Relaxed structures from a DFT study of interstitial H near the interface of pseudomorphic Al0.25Ga0.75N on GaN(0001)

They can include metastable forms and reference structures, such as a clean host or a free molecule. Learned potentials proposed many of the starting structures, and made any amorphous part.

A periodic cell (Al20Ga140HN160, net moment 1 μB), relaxed in r2SCAN:
321
Lattice="12.7344 0 0 0 11.0283 0 0 0 25.7721" pbc="T T T"
N 3.189 1.809 0.636
N 12.71 7.372 0.636
N 6.368 1.842 0.704
N 9.549 1.84 0.658
N 12.729 1.811 0.681
N 4.803 4.605 0.681
N 7.957 4.598 0.702
N 11.118 4.606 0.681
N 3.206 7.373 0.681
N 6.37 7.354 0.657
N 9.547 7.356 0.703
N 1.593 10.105 0.703
N 4.78 10.108 0.702
N 7.96 10.11 0.705
N 11.133 10.108 0.702
N 1.59 4.595 0.78
Ga 3.26 3.626 1.243
Ga 1.586 6.526 1.243
Ga 1.596 0.915 1.327
Ga 4.783 0.912 1.333
Ga 7.964 0.921 1.333
Ga 11.125 0.912 1.332
Ga 12.658 3.632 1.258
Ga 6.38 3.675 1.344
Ga 9.537 3.669 1.332
Ga 4.788 6.441 1.327
Ga 7.953 6.438 1.332
Ga 11.139 6.441 1.327
Ga 3.191 9.204 1.343
Ga 6.371 9.184 1.333
Ga 9.546 9.19 1.345
Ga 12.725 9.199 1.332
N 3.224 3.652 3.23
N 12.699 3.656 3.241
Ga 1.596 4.598 3.234
N 1.59 6.481 3.23
N 1.594 0.923 3.284
N 4.773 0.921 3.289
N 7.961 0.921 3.289
N 11.142 0.922 3.288
N 6.367 3.678 3.296
N 9.553 3.676 3.289
N 4.774 6.433 3.284
N 7.957 6.434 3.288
N 11.147 6.433 3.285
N -0.001 9.188 3.288
N 3.184 9.191 3.296
N 6.367 9.188 3.288
N 9.551 9.19 3.296
Ga 0.002 1.829 3.933
Ga 3.183 1.829 3.936
Ga 6.369 1.838 3.932
Ga 9.55 1.839 3.935
Ga 4.783 4.602 3.933
Ga 7.96 4.597 3.931
Ga 11.135 4.602 3.933
Ga 3.193 7.356 3.932
Ga 6.37 7.354 3.934
Ga 9.548 7.353 3.931
Ga 12.725 7.356 3.936
Ga 1.591 10.108 3.931
Ga 4.779 10.11 3.931
Ga 7.958 10.11 3.931
Ga 11.14 10.11 3.931
H 1.575 4.586 5.143
N 3.183 1.843 5.888
N 6.366 1.839 5.886
N 9.55 1.839 5.888
N 12.733 1.842 5.887
N 4.769 4.594 5.886
N 7.958 4.597 5.885
N 11.145 4.593 5.887
N 6.363 7.35 5.887
N 9.553 7.349 5.886
N 0.003 7.351 5.888
N 3.178 7.351 5.886
N 1.59 10.114 5.886
N 4.776 10.109 5.885
N 7.958 10.108 5.886
N 11.141 10.109 5.885
N 1.588 4.594 6.153
Ga 1.59 0.92 6.536
Ga 4.78 0.914 6.53
Ga 7.957 0.917 6.528
Ga 11.136 0.913 6.53
Ga 6.373 3.676 6.529
Ga 9.543 3.676 6.53
Ga 4.774 6.434 6.535
Ga 7.958 6.434 6.529
Ga 11.141 6.434 6.535
Ga 3.185 9.198 6.53
Ga 6.368 9.189 6.528
Ga 9.548 9.189 6.528
Ga 12.73 9.198 6.53
Ga 3.239 3.644 6.593
Ga 12.674 3.642 6.598
Ga 1.591 6.498 6.593
N 1.591 0.921 8.488
N 4.775 0.919 8.482
N 7.958 0.919 8.481
N 11.142 0.918 8.483
N 3.193 3.67 8.524
N 6.366 3.677 8.485
N 9.55 3.677 8.483
N 12.722 3.669 8.529
N 1.591 6.445 8.524
N 4.773 6.432 8.487
N 7.959 6.433 8.482
N 11.144 6.432 8.487
N 3.184 9.191 8.485
N 6.367 9.19 8.481
N 9.55 9.19 8.483
N 12.733 9.191 8.483
Ga 3.185 1.827 9.141
Ga 6.367 1.837 9.124
Ga 9.549 1.838 9.121
Ga 12.731 1.825 9.145
Ga 1.592 4.596 9.144
Ga 4.784 4.599 9.143
Ga 7.959 4.596 9.124
Ga 11.13 4.599 9.144
Ga 3.191 7.358 9.143
Ga 6.368 7.353 9.121
Ga 9.548 7.352 9.124
Ga 12.726 7.359 9.141
Ga 1.59 10.108 9.126
Ga 4.778 10.11 9.124
Ga 7.957 10.11 9.122
Ga 11.14 10.11 9.124
N -0.001 1.831 11.093
N 3.183 1.834 11.087
N 6.366 1.836 11.078
N 9.55 1.839 11.073
N 1.593 4.597 11.092
N 4.775 4.598 11.091
N 7.96 4.596 11.079
N 11.136 4.599 11.092
N 9.549 7.35 11.079
N 3.186 7.352 11.091
N 6.367 7.352 11.073
N 12.73 7.354 11.086
N 1.588 10.11 11.081
N 4.777 10.111 11.079
N 7.956 10.111 11.077
N 11.143 10.111 11.079
Ga 1.593 0.916 11.728
Ga 4.776 0.918 11.723
Ga 7.96 0.92 11.716
Ga 11.137 0.918 11.723
Ga 3.184 3.673 11.725
Ga 6.369 3.675 11.711
Ga 9.547 3.673 11.723
Ga 12.731 3.675 11.714
Ga 1.589 6.436 11.725
Ga 4.779 6.436 11.726
Ga 7.956 6.434 11.718
Ga 11.139 6.436 11.727
Ga 3.184 9.193 11.712
Ga 6.367 9.188 11.717
Ga 9.549 9.19 11.706
Ga 12.732 9.191 11.724
N 1.622 0.936 13.684
N 4.745 0.937 13.68
N 7.99 0.937 13.676
N 11.11 0.937 13.68
N 3.183 3.64 13.682
N 9.549 3.64 13.68
N -0.001 3.676 13.659
N 6.367 3.676 13.656
N 1.56 6.452 13.682
N 4.807 6.452 13.683
N 7.927 6.451 13.677
N 11.172 6.452 13.683
N -0.001 9.156 13.681
N 3.183 9.192 13.658
N 6.367 9.154 13.676
N 9.55 9.19 13.652
Al 3.184 1.838 14.282
Ga 6.368 1.838 14.293
Al 9.549 1.838 14.281
Ga 12.733 1.838 14.295
Ga 1.591 4.595 14.295
Ga 4.776 4.595 14.294
Ga 7.958 4.595 14.293
Ga 11.141 4.595 14.294
Al -0.001 7.353 14.283
Ga 3.183 7.353 14.295
Al 6.367 7.353 14.28
Ga 9.549 7.353 14.293
Ga 1.591 10.109 14.297
Ga 4.776 10.109 14.293
Ga 7.959 10.109 14.29
Ga 11.14 10.109 14.293
N 3.183 1.839 16.175
N 9.55 1.838 16.173
N 6.367 1.874 16.248
N 4.806 4.578 16.25
N 7.927 4.577 16.249
N 0 7.352 16.175
N 6.367 7.353 16.173
N 9.55 7.389 16.248
N 4.744 10.091 16.249
N 7.989 10.092 16.245
N 11.111 10.092 16.249
N -0.001 1.874 16.25
N 1.56 4.577 16.251
N 11.173 4.578 16.25
N 3.183 7.388 16.25
N 1.622 10.092 16.252
Ga 4.769 0.923 16.849
Ga 7.964 0.922 16.847
Ga 11.136 0.923 16.849
Al -0.001 3.677 16.847
Al 6.366 3.676 16.845
Ga 9.55 3.669 16.849
Ga 4.781 6.437 16.849
Ga 7.952 6.437 16.848
Ga 11.148 6.437 16.85
Al 3.183 9.19 16.846
Ga 6.367 9.184 16.847
Al 9.549 9.191 16.844
Ga 12.733 9.183 16.849
Ga 1.597 0.924 16.85
Ga 3.183 3.67 16.85
Ga 1.585 6.437 16.85
N 0 3.677 18.738
N 6.366 3.677 18.736
N 3.184 9.19 18.736
N 9.549 9.191 18.734
N 1.624 0.94 18.808
N 4.742 0.939 18.806
N 7.992 0.938 18.803
N 11.109 0.939 18.806
N 3.182 3.639 18.808
N 9.55 3.638 18.805
N 1.558 6.452 18.808
N 4.808 6.452 18.807
N 7.925 6.453 18.803
N 11.175 6.452 18.808
N -0.001 9.152 18.806
N 6.367 9.153 18.803
Al 3.184 1.839 19.406
Ga 6.368 1.844 19.403
Al 9.549 1.838 19.403
Ga 12.733 1.846 19.407
Ga 1.585 4.592 19.409
Ga 4.78 4.592 19.406
Ga 7.953 4.593 19.403
Ga 11.148 4.592 19.407
Al 0 7.352 19.406
Ga 3.183 7.359 19.407
Al 6.368 7.354 19.403
Ga 9.549 7.36 19.403
Ga 1.597 10.106 19.402
Ga 4.771 10.106 19.403
Ga 7.964 10.107 19.405
Ga 11.135 10.106 19.403
N 3.185 1.841 21.297
N 9.548 1.838 21.29
N 0.002 7.352 21.297
N 6.369 7.354 21.29
N 6.369 1.876 21.36
N 12.733 1.878 21.367
N 1.558 4.577 21.371
N 4.807 4.575 21.367
N 7.925 4.578 21.36
N 11.176 4.575 21.367
N 3.182 7.39 21.367
N 9.548 7.392 21.361
N 1.624 10.09 21.359
N 4.744 10.09 21.36
N 7.991 10.091 21.363
N 11.107 10.09 21.361
Ga 1.598 0.921 21.956
Ga 4.773 0.922 21.959
Ga 7.965 0.922 21.964
Ga 11.131 0.922 21.959
Al 0 3.677 21.97
Ga 3.183 3.67 21.968
Al 6.37 3.675 21.96
Ga 9.547 3.667 21.958
Ga 1.585 6.437 21.968
Ga 4.785 6.44 21.956
Ga 7.952 6.438 21.962
Ga 11.145 6.439 21.956
Al 3.184 9.194 21.959
Ga 6.368 9.184 21.963
Al 9.549 9.191 21.964
Ga 12.733 9.187 21.958
N 1.627 0.934 23.912
N 4.746 0.938 23.914
N 7.993 0.939 23.921
N 11.101 0.937 23.915
N 3.182 3.638 23.938
N 9.546 3.633 23.915
N 0.002 3.678 23.873
N 6.372 3.673 23.851
N 1.557 6.453 23.938
N 4.817 6.458 23.911
N 7.924 6.453 23.92
N 11.171 6.457 23.912
N 3.185 9.197 23.851
N 6.369 9.151 23.92
N 9.548 9.191 23.857
N 12.732 9.156 23.914
Al 3.186 1.823 24.512
Ga 6.369 1.842 24.521
Al 9.548 1.838 24.53
Ga 12.731 1.826 24.501
Ga 1.588 4.594 24.53
Ga 4.795 4.601 24.501
Ga 7.955 4.594 24.52
Ga 11.13 4.601 24.501
Ga 3.198 7.367 24.501
Al 6.372 7.355 24.53
Ga 9.546 7.36 24.522
Al 12.721 7.362 24.512
Ga 1.595 10.105 24.519
Ga 4.776 10.108 24.52
Ga 7.962 10.109 24.524
Ga 11.134 10.107 24.52

A periodic cell (Al20Ga140HN160, charge +1), relaxed in r2SCAN:
321
Lattice="12.7344 0 0 0 11.0283 0 0 0 25.7721" pbc="T T T"
N -0.001 1.847 0.712
N 3.184 1.844 0.665
N 6.366 1.845 0.709
N 9.548 1.844 0.665
N 1.59 4.596 0.709
N 4.777 4.599 0.71
N 7.956 4.599 0.71
N 11.142 4.596 0.709
N -0.001 7.36 0.67
N 3.187 7.361 0.706
N 6.366 7.357 0.664
N 9.545 7.361 0.706
N 1.599 10.119 0.704
N 4.774 10.114 0.709
N 7.958 10.114 0.709
N 11.134 10.119 0.704
Ga 1.598 0.932 1.326
Ga 4.771 0.927 1.328
Ga 7.961 0.927 1.328
Ga 11.134 0.932 1.326
Ga -0.001 3.682 1.341
Ga 3.186 3.675 1.327
Ga 6.366 3.68 1.341
Ga 9.546 3.675 1.327
Ga 1.597 6.437 1.309
Ga 4.782 6.44 1.327
Ga 7.95 6.44 1.327
Ga 11.136 6.437 1.309
Ga -0.001 9.209 1.295
Ga 3.187 9.196 1.335
Ga 6.366 9.189 1.327
Ga 9.546 9.196 1.335
N 1.594 0.93 3.29
N 4.773 0.925 3.288
N 7.959 0.925 3.288
N 11.139 0.93 3.29
N -0.001 3.687 3.304
N 3.184 3.681 3.291
N 6.366 3.68 3.297
N 9.549 3.681 3.291
N 1.592 6.445 3.281
N 4.776 6.438 3.289
N 7.956 6.438 3.289
N 11.14 6.444 3.281
N -0.001 9.231 3.267
N 3.184 9.195 3.295
N 6.366 9.192 3.288
N 9.548 9.195 3.295
Ga -0.001 7.404 3.773
Ga -0.001 1.844 3.923
Ga 3.187 1.843 3.924
Ga 6.366 1.841 3.923
Ga 9.546 1.843 3.924
Ga 1.599 4.599 3.918
Ga 4.777 4.599 3.925
Ga 7.955 4.599 3.925
Ga 11.134 4.599 3.918
Ga 3.19 7.358 3.917
Ga 6.366 7.357 3.924
Ga 9.542 7.358 3.917
Ga 1.602 10.124 3.909
Ga 4.779 10.116 3.922
Ga 7.953 10.116 3.922
Ga 11.13 10.124 3.909
H -0.001 6.242 5.506
N -0.001 7.217 5.839
N -0.001 1.836 5.883
N 3.18 1.829 5.882
N 6.366 1.838 5.881
N 9.553 1.829 5.882
N 1.592 4.608 5.889
N 4.773 4.593 5.884
N 7.959 4.593 5.884
N 11.141 4.608 5.889
N 3.211 7.361 5.881
N 6.366 7.357 5.881
N 9.521 7.361 5.881
N 1.587 10.084 5.873
N 4.777 10.113 5.88
N 7.956 10.113 5.88
N 11.145 10.084 5.873
Ga 1.591 0.918 6.521
Ga 4.779 0.919 6.523
Ga 7.953 0.919 6.523
Ga 11.141 0.918 6.521
Ga -0.001 3.67 6.536
Ga 3.19 3.663 6.523
Ga 6.366 3.671 6.524
Ga 9.543 3.663 6.523
Ga 4.798 6.428 6.526
Ga 7.934 6.428 6.526
Ga 3.2 9.194 6.528
Ga 6.366 9.193 6.523
Ga 9.532 9.194 6.528
Ga -0.001 9.252 6.537
Ga 1.729 6.409 6.601
Ga 11.004 6.409 6.601
N 1.589 0.906 8.471
N 4.775 0.915 8.474
N 7.957 0.915 8.474
N 11.144 0.905 8.471
N -0.001 3.671 8.485
N 3.181 3.669 8.475
N 6.366 3.672 8.478
N 9.551 3.669 8.475
N 1.604 6.427 8.508
N 4.775 6.428 8.478
N 7.957 6.428 8.478
N 11.129 6.427 8.508
N -0.001 9.162 8.455
N 3.185 9.184 8.479
N 6.366 9.186 8.476
N 9.547 9.184 8.479
Ga -0.001 1.825 9.121
Ga 3.184 1.829 9.117
Ga 6.366 1.833 9.12
Ga 9.549 1.829 9.117
Ga 1.596 4.575 9.137
Ga 4.775 4.589 9.122
Ga 7.958 4.589 9.122
Ga 11.137 4.575 9.137
Ga -0.001 7.336 9.13
Ga 6.366 7.349 9.122
Ga 3.202 7.354 9.145
Ga 9.53 7.354 9.145
Ga 1.597 10.1 9.121
Ga 4.78 10.109 9.122
Ga 7.953 10.109 9.122
Ga 11.136 10.1 9.121
N -0.001 1.829 11.07
N 3.182 1.831 11.064
N 6.367 1.831 11.07
N 9.552 1.831 11.064
N 1.593 4.589 11.079
N 4.771 4.591 11.072
N 7.961 4.591 11.072
N 11.139 4.59 11.079
N -0.001 7.345 11.068
N 3.186 7.346 11.084
N 6.366 7.348 11.069
N 9.547 7.346 11.084
N 1.586 10.102 11.067
N 4.777 10.106 11.072
N 7.956 10.106 11.072
N 11.147 10.102 11.066
Ga 1.592 0.914 11.716
Ga 4.774 0.916 11.716
Ga 7.959 0.916 11.716
Ga 11.14 0.914 11.716
Ga -0.001 3.668 11.712
Ga 3.185 3.667 11.72
Ga 6.366 3.671 11.705
Ga 9.547 3.667 11.72
Ga 1.591 6.428 11.723
Ga 4.78 6.427 11.723
Ga 7.953 6.427 11.723
Ga 11.142 6.428 11.723
Ga -0.001 9.182 11.721
Ga 3.184 9.189 11.71
Ga 6.366 9.184 11.718
Ga 9.548 9.189 11.71
N 6.366 3.673 13.648
N 3.182 9.188 13.65
N 9.55 9.188 13.65
N 1.622 0.932 13.67
N 4.743 0.933 13.671
N 7.989 0.934 13.67
N 11.111 0.932 13.67
N 3.183 3.636 13.673
N 9.549 3.636 13.673
N -0.001 3.671 13.651
N 1.56 6.447 13.674
N 4.806 6.447 13.675
N 7.927 6.447 13.675
N 11.173 6.447 13.674
N -0.001 9.15 13.672
N 6.366 9.151 13.672
Ga -0.001 1.833 14.293
Al 3.183 1.834 14.279
Ga 6.366 1.835 14.292
Al 9.55 1.834 14.279
Ga 1.591 4.59 14.295
Ga 4.775 4.591 14.294
Ga 7.957 4.59 14.294
Ga 11.141 4.59 14.294
Al -0.001 7.348 14.282
Ga 3.183 7.35 14.294
Al 6.366 7.349 14.282
Ga 9.55 7.35 14.294
Ga 1.591 10.106 14.295
Ga 4.775 10.107 14.293
Ga 7.958 10.107 14.293
Ga 11.141 10.106 14.295
N 3.182 1.836 16.17
N 9.55 1.836 16.17
N -0.001 1.871 16.245
N 6.366 1.872 16.244
N 1.56 4.575 16.246
N 4.805 4.575 16.246
N 7.927 4.575 16.246
N 11.173 4.575 16.246
N -0.001 7.35 16.172
N 3.183 7.386 16.246
N 6.367 7.351 16.172
N 9.55 7.386 16.246
N 1.621 10.09 16.246
N 4.744 10.09 16.245
N 7.989 10.09 16.245
N 11.111 10.089 16.246
Al -0.001 3.674 16.848
Al 6.366 3.674 16.848
Al 3.183 9.189 16.848
Al 9.55 9.189 16.848
Ga 1.597 0.921 16.852
Ga 4.768 0.921 16.851
Ga 7.964 0.921 16.851
Ga 11.135 0.921 16.852
Ga 3.183 3.667 16.852
Ga 9.55 3.667 16.852
Ga 1.585 6.435 16.853
Ga 4.781 6.435 16.852
Ga 7.952 6.435 16.852
Ga 11.148 6.435 16.853
Ga -0.001 9.181 16.853
Ga 6.366 9.182 16.852
N -0.001 3.676 18.738
N 6.366 3.676 18.737
N 3.182 9.19 18.738
N 9.55 9.19 18.738
N 1.624 0.938 18.807
N 4.741 0.938 18.806
N 7.991 0.939 18.806
N 11.109 0.938 18.807
N 3.182 3.638 18.807
N 9.55 3.638 18.807
N 1.558 6.452 18.808
N 4.807 6.452 18.807
N 7.925 6.452 18.807
N 11.175 6.452 18.808
N -0.001 9.152 18.808
N 6.366 9.152 18.806
Ga -0.001 1.845 19.41
Al 3.183 1.838 19.409
Ga 6.366 1.845 19.41
Al 9.55 1.838 19.409
Ga 1.585 4.592 19.411
Ga 4.78 4.592 19.41
Ga 7.952 4.592 19.41
Ga 11.147 4.592 19.411
Al -0.001 7.352 19.41
Ga 3.183 7.359 19.411
Al 6.366 7.353 19.409
Ga 9.55 7.359 19.41
Ga 1.597 10.106 19.411
Ga 4.769 10.107 19.41
Ga 7.963 10.107 19.41
Ga 11.136 10.106 19.411
N 3.183 1.84 21.298
N 9.55 1.84 21.298
N -0.001 7.354 21.3
N 6.366 7.354 21.298
N -0.001 1.879 21.368
N 6.366 1.878 21.368
N 1.558 4.578 21.369
N 4.807 4.578 21.368
N 7.925 4.578 21.368
N 11.174 4.579 21.369
N 3.183 7.392 21.369
N 9.55 7.392 21.369
N 1.624 10.093 21.369
N 4.742 10.093 21.368
N 7.99 10.093 21.368
N 11.109 10.093 21.369
Ga 1.597 0.926 21.968
Ga 4.768 0.925 21.968
Ga 7.964 0.925 21.968
Ga 11.135 0.926 21.968
Al -0.001 3.678 21.97
Ga 3.183 3.671 21.968
Al 6.366 3.678 21.97
Ga 9.549 3.671 21.968
Ga 1.585 6.439 21.969
Ga 4.782 6.439 21.968
Ga 7.951 6.439 21.968
Ga 11.148 6.439 21.969
Ga -0.001 9.185 21.969
Al 3.183 9.193 21.968
Ga 6.366 9.185 21.968
Al 9.549 9.193 21.968
N 1.626 0.946 23.927
N 4.74 0.943 23.928
N 7.992 0.943 23.928
N 11.106 0.945 23.927
N 3.183 3.64 23.928
N 9.549 3.64 23.928
N -0.001 3.68 23.865
N 6.366 3.68 23.864
N 1.556 6.457 23.93
N 4.81 6.457 23.927
N 7.922 6.456 23.927
N 11.176 6.457 23.93
N -0.001 9.155 23.93
N 3.184 9.194 23.863
N 6.366 9.154 23.927
N 9.548 9.194 23.863
Ga -0.001 1.847 24.524
Al 3.184 1.843 24.534
Ga 6.366 1.846 24.524
Al 9.548 1.843 24.534
Ga 1.588 4.595 24.522
Ga 4.779 4.597 24.524
Ga 7.953 4.597 24.524
Ga 11.144 4.595 24.522
Al -0.001 7.357 24.533
Ga 3.186 7.361 24.52
Al 6.366 7.356 24.534
Ga 9.547 7.361 24.52
Ga 1.598 10.114 24.518
Ga 4.772 10.112 24.523
Ga 7.96 10.112 24.523
Ga 11.134 10.114 24.518

A periodic cell (Al20Ga140HN160, charge +1), relaxed in r2SCAN:
321
Lattice="12.7344 0 0 0 11.0283 0 0 0 25.7721" pbc="T T T"
N 3.188 1.805 0.641
N 12.709 7.369 0.641
N 6.367 1.84 0.708
N 9.549 1.838 0.663
N 12.728 1.808 0.686
N 4.803 4.602 0.685
N 7.956 4.595 0.706
N 11.116 4.603 0.685
N 3.206 7.371 0.685
N 6.369 7.351 0.662
N 9.547 7.353 0.707
N 1.592 10.102 0.707
N 4.78 10.105 0.706
N 7.959 10.107 0.709
N 11.132 10.105 0.706
N 1.589 4.592 0.795
Ga 3.263 3.621 1.243
Ga 1.585 6.528 1.243
Ga 1.595 0.912 1.328
Ga 4.783 0.908 1.333
Ga 7.963 0.918 1.333
Ga 11.123 0.909 1.333
Ga 12.652 3.627 1.257
Ga 6.38 3.672 1.345
Ga 9.535 3.667 1.333
Ga 4.788 6.439 1.328
Ga 7.953 6.435 1.333
Ga 11.137 6.439 1.328
Ga 3.191 9.202 1.344
Ga 6.371 9.181 1.333
Ga 9.544 9.187 1.345
Ga 12.724 9.197 1.333
N 3.221 3.65 3.234
N 12.7 3.655 3.244
Ga 1.595 4.596 3.209
N 1.589 6.477 3.234
N 1.592 0.921 3.287
N 4.771 0.919 3.291
N 7.96 0.918 3.291
N 11.142 0.92 3.29
N 6.365 3.675 3.298
N 9.552 3.673 3.291
N 4.773 6.431 3.286
N 7.956 6.432 3.29
N 11.146 6.43 3.287
N 3.182 9.188 3.297
N 6.366 9.185 3.29
N 9.55 9.188 3.298
N 12.733 9.185 3.29
Ga 0.001 1.826 3.934
Ga 3.181 1.826 3.936
Ga 6.368 1.835 3.932
Ga 9.548 1.836 3.936
Ga 4.782 4.6 3.933
Ga 7.959 4.595 3.932
Ga 11.134 4.6 3.934
Ga 3.192 7.353 3.933
Ga 6.369 7.352 3.935
Ga 9.547 7.351 3.931
Ga 12.723 7.353 3.936
Ga 1.59 10.106 3.932
Ga 4.778 10.107 3.932
Ga 7.957 10.108 3.932
Ga 11.139 10.107 3.932
H 1.573 4.583 5.133
N 3.182 1.84 5.887
N 6.365 1.836 5.886
N 9.549 1.836 5.888
N 12.732 1.84 5.886
N 4.769 4.591 5.885
N 7.957 4.595 5.885
N 11.145 4.591 5.886
N 0.003 7.349 5.887
N 3.177 7.348 5.885
N 6.362 7.347 5.887
N 9.553 7.347 5.885
N 1.59 10.111 5.886
N 4.775 10.106 5.885
N 7.957 10.106 5.885
N 11.14 10.106 5.885
N 1.588 4.592 6.141
Ga 1.589 0.918 6.536
Ga 4.779 0.911 6.53
Ga 7.957 0.914 6.529
Ga 11.135 0.911 6.53
Ga 6.372 3.673 6.529
Ga 9.542 3.673 6.53
Ga 4.774 6.431 6.535
Ga 7.958 6.432 6.529
Ga 11.14 6.431 6.535
Ga 3.185 9.195 6.53
Ga 6.367 9.187 6.529
Ga 9.547 9.186 6.528
Ga 12.73 9.196 6.53
Ga 3.237 3.643 6.591
Ga 12.675 3.641 6.596
Ga 1.59 6.494 6.591
N 1.589 0.918 8.485
N 4.773 0.916 8.48
N 7.957 0.917 8.479
N 11.141 0.916 8.481
N 3.191 3.668 8.52
N 6.365 3.675 8.482
N 9.549 3.675 8.48
N 12.721 3.667 8.525
N 1.59 6.442 8.519
N 4.771 6.43 8.484
N 7.957 6.431 8.479
N 11.142 6.43 8.485
N 3.182 9.188 8.483
N 6.365 9.188 8.479
N 9.549 9.187 8.481
N 12.732 9.188 8.481
Ga 3.184 1.825 9.141
Ga 6.366 1.834 9.124
Ga 9.548 1.836 9.122
Ga 12.73 1.823 9.145
Ga 1.591 4.593 9.144
Ga 4.782 4.597 9.143
Ga 7.958 4.594 9.124
Ga 11.129 4.597 9.144
Ga 9.547 7.349 9.124
Ga 3.19 7.355 9.143
Ga 6.367 7.351 9.122
Ga 12.725 7.357 9.141
Ga 1.589 10.106 9.127
Ga 4.777 10.107 9.125
Ga 7.956 10.108 9.122
Ga 11.139 10.107 9.125
N 3.182 1.832 11.084
N 6.365 1.834 11.076
N 9.55 1.836 11.071
N 12.733 1.829 11.09
N 1.592 4.594 11.089
N 4.774 4.596 11.088
N 7.96 4.594 11.076
N 11.136 4.596 11.089
N 3.185 7.349 11.088
N 6.366 7.35 11.071
N 9.549 7.347 11.076
N 12.73 7.352 11.083
N 1.588 10.107 11.078
N 4.776 10.108 11.076
N 7.955 10.108 11.074
N 11.143 10.108 11.076
Ga 1.592 0.914 11.729
Ga 4.775 0.916 11.723
Ga 7.959 0.917 11.717
Ga 11.136 0.916 11.724
Ga 3.184 3.671 11.726
Ga 6.368 3.673 11.712
Ga 9.546 3.671 11.723
Ga 12.731 3.673 11.715
Ga 1.588 6.434 11.726
Ga 4.779 6.434 11.727
Ga 7.956 6.432 11.719
Ga 11.139 6.434 11.728
Ga 3.183 9.191 11.713
Ga 6.366 9.186 11.718
Ga 9.548 9.188 11.707
Ga 12.732 9.189 11.724
N 1.621 0.934 13.682
N 4.744 0.934 13.678
N 7.988 0.935 13.674
N 11.109 0.934 13.679
N 3.182 3.638 13.681
N 9.548 3.638 13.679
N 6.366 3.673 13.655
N 12.732 3.674 13.658
N 1.559 6.449 13.681
N 4.805 6.449 13.681
N 7.926 6.449 13.676
N 11.171 6.449 13.681
N 3.182 9.189 13.656
N 6.365 9.152 13.675
N 9.549 9.188 13.651
N 12.732 9.153 13.68
Al 3.183 1.835 14.284
Ga 6.367 1.836 14.295
Al 9.548 1.835 14.282
Ga 12.732 1.836 14.297
Ga 1.59 4.593 14.297
Ga 4.775 4.593 14.296
Ga 7.957 4.593 14.295
Ga 11.14 4.593 14.296
Ga 3.182 7.351 14.297
Al 6.366 7.35 14.282
Ga 9.548 7.351 14.295
Al 12.732 7.35 14.284
Ga 1.59 10.107 14.298
Ga 4.774 10.107 14.295
Ga 7.957 10.107 14.291
Ga 11.139 10.107 14.295
N 3.182 1.836 16.176
N 9.549 1.836 16.174
N 6.366 1.871 16.249
N 7.926 4.575 16.249
N 12.733 7.35 16.176
N 6.366 7.35 16.174
N 9.549 7.386 16.249
N 4.743 10.089 16.249
N 7.988 10.089 16.246
N 11.11 10.089 16.249
N 12.733 1.872 16.251
N 1.559 4.575 16.252
N 4.804 4.575 16.251
N 11.172 4.575 16.251
N 3.182 7.385 16.251
N 1.621 10.089 16.252
Ga 7.963 0.92 16.849
Al 6.365 3.674 16.847
Al 12.733 3.674 16.849
Ga 7.951 6.435 16.85
Al 3.182 9.188 16.848
Ga 6.366 9.181 16.849
Al 9.548 9.188 16.846
Ga 1.596 0.921 16.853
Ga 4.768 0.92 16.851
Ga 11.135 0.92 16.851
Ga 3.182 3.667 16.853
Ga 9.549 3.667 16.851
Ga 1.584 6.434 16.853
Ga 4.78 6.435 16.852
Ga 11.147 6.434 16.852
Ga 12.732 9.181 16.852
N -0.001 3.675 18.742
N 6.365 3.674 18.739
N 3.182 9.187 18.739
N 9.548 9.188 18.737
N 1.623 0.937 18.811
N 4.74 0.936 18.808
N 7.99 0.935 18.805
N 11.108 0.936 18.808
N 3.181 3.636 18.811
N 9.55 3.636 18.808
N 1.557 6.449 18.811
N 4.806 6.45 18.81
N 11.174 6.45 18.811
N 7.924 6.45 18.806
N 12.732 9.149 18.809
N 6.366 9.15 18.806
Al 3.183 1.837 19.409
Ga 6.367 1.842 19.405
Al 9.548 1.835 19.405
Ga 12.732 1.843 19.41
Ga 1.585 4.59 19.412
Ga 4.779 4.589 19.409
Ga 7.952 4.59 19.405
Ga 11.147 4.589 19.41
Al -0.001 7.35 19.409
Ga 3.182 7.356 19.409
Al 6.367 7.351 19.405
Ga 9.548 7.357 19.405
Ga 1.596 10.103 19.404
Ga 4.77 10.103 19.405
Ga 7.963 10.104 19.407
Ga 11.134 10.103 19.405
N 3.184 1.838 21.302
N 9.547 1.835 21.295
N 0.001 7.349 21.302
N 6.368 7.351 21.295
N 6.368 1.873 21.364
N 12.732 1.876 21.372
N 1.558 4.574 21.377
N 4.806 4.572 21.372
N 7.925 4.575 21.364
N 11.175 4.572 21.372
N 3.18 7.387 21.372
N 9.548 7.389 21.365
N 1.623 10.088 21.363
N 4.743 10.087 21.364
N 7.99 10.088 21.366
N 11.107 10.087 21.365
Ga 1.597 0.918 21.958
Ga 4.773 0.919 21.96
Ga 7.964 0.919 21.965
Ga 11.13 0.919 21.96
Al -0.001 3.675 21.973
Ga 3.182 3.667 21.97
Al 6.369 3.672 21.962
Ga 9.546 3.664 21.96
Ga 1.584 6.434 21.97
Ga 4.785 6.437 21.958
Ga 7.952 6.435 21.964
Ga 11.143 6.437 21.958
Al 3.183 9.191 21.962
Ga 6.367 9.181 21.965
Al 9.548 9.188 21.966
Ga 12.732 9.185 21.96
N 1.625 0.931 23.917
N 4.745 0.935 23.919
N 7.992 0.936 23.926
N 11.1 0.934 23.92
N 3.18 3.635 23.945
N 9.545 3.631 23.919
N 0.001 3.676 23.881
N 6.371 3.671 23.856
N 1.556 6.449 23.946
N 7.923 6.45 23.924
N 4.816 6.455 23.917
N 11.17 6.455 23.917
N 6.368 9.148 23.925
N 3.184 9.194 23.857
N 9.547 9.188 23.862
N 12.731 9.154 23.919
Al 3.185 1.82 24.514
Ga 6.368 1.839 24.522
Al 9.547 1.835 24.532
Ga 12.73 1.822 24.502
Ga 1.587 4.591 24.532
Ga 4.795 4.598 24.502
Ga 7.954 4.591 24.521
Ga 11.128 4.598 24.502
Ga 3.198 7.364 24.502
Al 6.371 7.353 24.532
Ga 9.545 7.357 24.522
Al 12.72 7.36 24.514
Ga 1.594 10.102 24.52
Ga 4.776 10.105 24.521
Ga 7.961 10.106 24.525
Ga 11.133 10.104 24.521
